Relaxed surfaces of Y2CB4 (Pbam)

Miller indices refer to the conventional cell with roughly a = 13.0 Å, b = 6.3 Å, c = 3.8 Å. A slab's termination, or an adsorbate's site, needn't be the most stable one. Unless it was free, the lattice is the bulk crystal's, which may come from another functional.

A (021) slab (48 B, 12 C and 24 Y atoms), relaxed in r2SCAN:
84
Lattice="9.9181 0 0 0 13.3219 0 0 0 21.6727" pbc="T T F"
Y 2.094 7.721 7.957
B 4.291 9.341 7.964
B 9.25 10.642 7.964
Y 7.053 12.262 7.957
C 4.667 7.911 8.132
C 9.626 12.072 8.132
B 9.155 0.258 8.163
B 4.196 6.403 8.163
B 9.427 7.478 8.18
Y 7.117 8.938 8.203
Y 2.158 11.045 8.203
B 4.468 12.505 8.18
Y 2.734 1.094 8.358
Y 7.693 5.567 8.358
B 9.909 9.153 8.533
B 4.95 10.83 8.533
C 0.256 1.243 8.649
B 4.976 2.469 8.581
B 0.017 4.192 8.581
C 5.215 5.418 8.649
B 5.257 0.743 8.796
B 0.298 5.918 8.796
Y 7.733 2.321 8.861
Y 2.773 4.339 8.861
B 5.641 6.974 9.028
B 0.682 13.009 9.028
B 0.654 2.691 9.187
B 5.613 3.97 9.187
B 6.372 0.332 10.076
B 1.413 6.329 10.076
B 1.392 9.32 10.095
B 6.351 10.663 10.095
B 6.571 7.418 10.437
B 1.612 12.565 10.437
C 1.797 7.88 10.543
Y 4.156 8.951 10.541
Y 9.115 11.032 10.541
C 6.756 12.103 10.543
Y 9.183 7.674 10.618
Y 4.224 12.309 10.618
B 1.934 2.491 10.762
B 6.893 4.17 10.762
B 6.983 9.152 10.911
B 2.024 10.831 10.911
Y 9.652 1.013 11.054
C 7.121 1.219 11.13
Y 4.762 2.29 11.132
Y 9.721 4.371 11.132
C 2.162 5.442 11.13
Y 4.693 5.648 11.054
B 2.346 0.757 11.236
B 7.305 5.904 11.236
B 7.525 2.659 11.578
B 2.566 4.002 11.578
B 2.546 6.993 11.596
B 7.505 12.99 11.596
B 8.263 9.352 12.485
B 3.304 10.631 12.485
B 3.276 0.313 12.645
B 8.235 6.348 12.645
Y 1.185 8.982 12.812
Y 6.144 11 12.812
B 3.661 7.404 12.877
B 8.62 12.578 12.877
C 8.662 7.904 13.024
C 3.703 12.079 13.024
B 8.927 2.492 13.139
B 3.968 4.169 13.139
B 3.942 9.13 13.092
B 8.901 10.853 13.092
Y 6.184 7.755 13.315
Y 1.225 12.228 13.315
B 9.408 0.817 13.493
C 4.251 1.25 13.54
Y 1.8 2.277 13.47
Y 6.759 4.384 13.47
C 9.21 5.411 13.54
B 4.449 5.844 13.493
B 9.681 6.918 13.509
B 4.722 13.064 13.509
Y 6.824 1.06 13.716
B 4.627 2.68 13.709
B 9.586 3.981 13.709
Y 1.865 5.601 13.716

A (021) slab with O added as an adsorbate (48 B, 12 C, 1 O and 24 Y atoms), relaxed in r2SCAN with the first 42 atoms held:
85
Lattice="9.9181 0 0 0 13.3219 0 0 0 21.6727" pbc="T T F"
Y 2.094 7.721 6.707
B 4.291 9.341 6.714
B 9.25 10.642 6.714
Y 7.053 12.262 6.707
B 9.155 0.258 6.913
B 4.196 6.403 6.913
B 9.427 7.478 6.93
C 4.667 7.911 6.882
C 9.626 12.072 6.882
B 4.468 12.505 6.93
Y 7.117 8.938 6.953
Y 2.158 11.045 6.953
Y 2.734 1.094 7.108
Y 7.693 5.567 7.108
B 4.976 2.469 7.331
B 0.017 4.192 7.331
B 9.909 9.153 7.283
B 4.95 10.83 7.283
C 0.256 1.243 7.399
C 5.215 5.418 7.399
B 5.257 0.743 7.546
B 0.298 5.918 7.546
Y 7.733 2.321 7.611
Y 2.773 4.339 7.611
B 5.641 6.974 7.778
B 0.682 13.009 7.778
B 0.654 2.691 7.937
B 5.613 3.97 7.937
B 6.372 0.332 8.826
B 1.413 6.329 8.826
B 1.392 9.32 8.845
B 6.351 10.663 8.845
B 6.571 7.418 9.187
B 1.612 12.565 9.187
C 1.797 7.88 9.293
Y 4.156 8.951 9.291
Y 9.115 11.032 9.291
C 6.756 12.103 9.293
Y 9.183 7.674 9.368
Y 4.224 12.309 9.368
B 1.934 2.491 9.512
B 6.893 4.17 9.512
B 6.987 9.157 9.684
B 2.011 10.835 9.674
Y 9.653 1.022 9.802
Y 4.693 5.647 9.805
C 7.123 1.214 9.888
Y 4.766 2.289 9.885
Y 9.721 4.377 9.883
C 2.165 5.44 9.878
B 2.352 0.763 9.986
B 7.302 5.902 9.985
B 7.53 2.658 10.339
B 2.565 4.002 10.33
B 2.543 6.987 10.344
B 7.5 12.989 10.359
B 8.214 9.319 11.18
B 3.322 10.637 11.22
B 3.289 0.323 11.391
B 8.229 6.35 11.393
B 3.65 7.407 11.63
Y 1.215 8.985 11.62
Y 6.082 10.986 11.561
B 8.625 12.607 11.612
C 8.634 7.898 11.768
B 3.962 9.135 11.838
C 3.698 12.089 11.778
B 8.919 2.502 11.888
B 3.962 4.169 11.892
Y 6.172 7.748 12.049
B 8.938 10.799 11.969
Y 1.224 12.232 12.051
B 9.405 0.82 12.243
Y 1.796 2.284 12.22
Y 6.757 4.386 12.221
B 4.442 5.844 12.245
C 4.251 1.254 12.299
C 9.204 5.418 12.292
B 9.673 6.931 12.262
B 4.732 13.072 12.251
Y 6.831 1.058 12.474
B 4.624 2.685 12.461
B 9.576 3.989 12.458
Y 1.858 5.603 12.47
O 0.08 10.493 12.845

A (021) slab (48 B, 12 C and 24 Y atoms), relaxed in HSE06+D4 with the first 42 atoms held:
84
Lattice="9.9181 0 0 0 13.3219 0 0 0 21.6727" pbc="T T F"
Y 2.094 7.721 6.707
B 4.291 9.341 6.714
B 9.25 10.642 6.714
Y 7.053 12.262 6.707
B 9.155 0.258 6.913
B 4.196 6.403 6.913
B 9.427 7.478 6.93
C 4.667 7.911 6.882
C 9.626 12.072 6.882
B 4.468 12.505 6.93
Y 7.117 8.938 6.953
Y 2.158 11.045 6.953
Y 2.734 1.094 7.108
Y 7.693 5.567 7.108
B 4.976 2.469 7.331
B 0.017 4.192 7.331
B 9.909 9.153 7.283
B 4.95 10.83 7.283
C 0.256 1.243 7.399
C 5.215 5.418 7.399
B 5.257 0.743 7.546
B 0.298 5.918 7.546
Y 7.733 2.321 7.611
Y 2.773 4.339 7.611
B 5.641 6.974 7.778
B 0.682 13.009 7.778
B 0.654 2.691 7.937
B 5.613 3.97 7.937
B 6.372 0.332 8.826
B 1.413 6.329 8.826
B 1.392 9.32 8.845
B 6.351 10.663 8.845
B 6.571 7.418 9.187
B 1.612 12.565 9.187
C 1.797 7.88 9.293
Y 4.156 8.951 9.291
Y 9.115 11.032 9.291
C 6.756 12.103 9.293
Y 9.183 7.674 9.368
Y 4.224 12.309 9.368
B 1.934 2.491 9.512
B 6.893 4.17 9.512
B 6.997 9.154 9.657
B 2.038 10.829 9.657
Y 9.665 1.016 9.775
Y 4.706 5.645 9.775
C 7.141 1.223 9.85
Y 4.777 2.29 9.85
Y 9.736 4.371 9.85
C 2.182 5.437 9.85
B 2.347 0.752 9.972
B 7.306 5.909 9.972
B 7.549 2.659 10.308
B 2.59 4.002 10.308
B 2.569 6.989 10.309
B 7.528 12.994 10.309
B 8.264 9.348 11.192
B 3.304 10.635 11.192
B 3.287 0.307 11.363
B 8.246 6.353 11.363
Y 1.196 8.981 11.53
Y 6.156 11.001 11.53
B 3.672 7.399 11.586
B 8.631 12.583 11.586
B 8.923 2.497 11.826
B 3.964 4.164 11.826
C 8.661 7.899 11.751
B 3.96 9.136 11.805
B 8.919 10.847 11.805
C 3.702 12.084 11.751
Y 6.19 7.75 11.982
Y 1.231 12.233 11.982
B 9.411 0.826 12.188
C 4.264 1.247 12.246
Y 1.815 2.281 12.164
Y 6.774 4.38 12.164
C 9.223 5.414 12.246
B 4.452 5.835 12.188
B 9.705 6.919 12.183
B 4.746 13.064 12.183
Y 6.827 1.053 12.387
B 4.632 2.675 12.393
B 9.591 3.986 12.393
Y 1.868 5.608 12.387

A (021) slab with O added as an adsorbate (48 B, 12 C, 1 O and 24 Y atoms), relaxed in HSE06+D4 with the first 42 atoms held:
85
Lattice="9.9181 0 0 0 13.3219 0 0 0 21.6727" pbc="T T F"
Y 2.094 7.721 6.707
B 4.291 9.341 6.714
B 9.25 10.642 6.714
Y 7.053 12.262 6.707
B 9.155 0.258 6.913
B 4.196 6.403 6.913
B 9.427 7.478 6.93
C 4.667 7.911 6.882
C 9.626 12.072 6.882
B 4.468 12.505 6.93
Y 7.117 8.938 6.953
Y 2.158 11.045 6.953
Y 2.734 1.094 7.108
Y 7.693 5.567 7.108
B 4.976 2.469 7.331
B 0.017 4.192 7.331
B 9.909 9.153 7.283
B 4.95 10.83 7.283
C 0.256 1.243 7.399
C 5.215 5.418 7.399
B 5.257 0.743 7.546
B 0.298 5.918 7.546
Y 7.733 2.321 7.611
Y 2.773 4.339 7.611
B 5.641 6.974 7.778
B 0.682 13.009 7.778
B 0.654 2.691 7.937
B 5.613 3.97 7.937
B 6.372 0.332 8.826
B 1.413 6.329 8.826
B 1.392 9.32 8.845
B 6.351 10.663 8.845
B 6.571 7.418 9.187
B 1.612 12.565 9.187
C 1.797 7.88 9.293
Y 4.156 8.951 9.291
Y 9.115 11.032 9.291
C 6.756 12.103 9.293
Y 9.183 7.674 9.368
Y 4.224 12.309 9.368
B 1.934 2.491 9.512
B 6.893 4.17 9.512
B 6.995 9.159 9.675
B 2.025 10.834 9.67
Y 9.671 1.024 9.775
Y 9.738 4.379 9.849
C 2.192 5.436 9.843
Y 4.709 5.641 9.778
C 7.15 1.218 9.852
Y 4.785 2.283 9.853
B 2.356 0.758 9.969
B 7.304 5.906 9.971
B 7.556 2.658 10.315
B 2.59 4.002 10.308
B 2.571 6.983 10.301
B 7.526 12.99 10.32
B 8.224 9.316 11.152
B 3.326 10.642 11.176
B 3.288 0.314 11.369
B 8.234 6.36 11.367
Y 6.09 10.986 11.532
B 3.661 7.403 11.593
Y 1.24 8.981 11.58
B 8.64 12.61 11.575
C 8.632 7.893 11.748
B 8.919 2.505 11.826
B 3.959 4.163 11.829
B 3.982 9.141 11.803
C 3.701 12.092 11.755
B 8.961 10.794 11.928
Y 6.177 7.744 11.968
Y 1.233 12.229 11.984
B 9.409 0.829 12.188
Y 1.818 2.282 12.164
Y 6.777 4.382 12.162
C 9.219 5.421 12.248
B 4.444 5.834 12.19
B 9.698 6.931 12.184
B 4.761 13.074 12.16
C 4.267 1.249 12.253
Y 6.835 1.053 12.394
B 4.632 2.677 12.396
B 9.579 3.995 12.391
Y 1.861 5.61 12.388
O 0.107 10.495 12.786
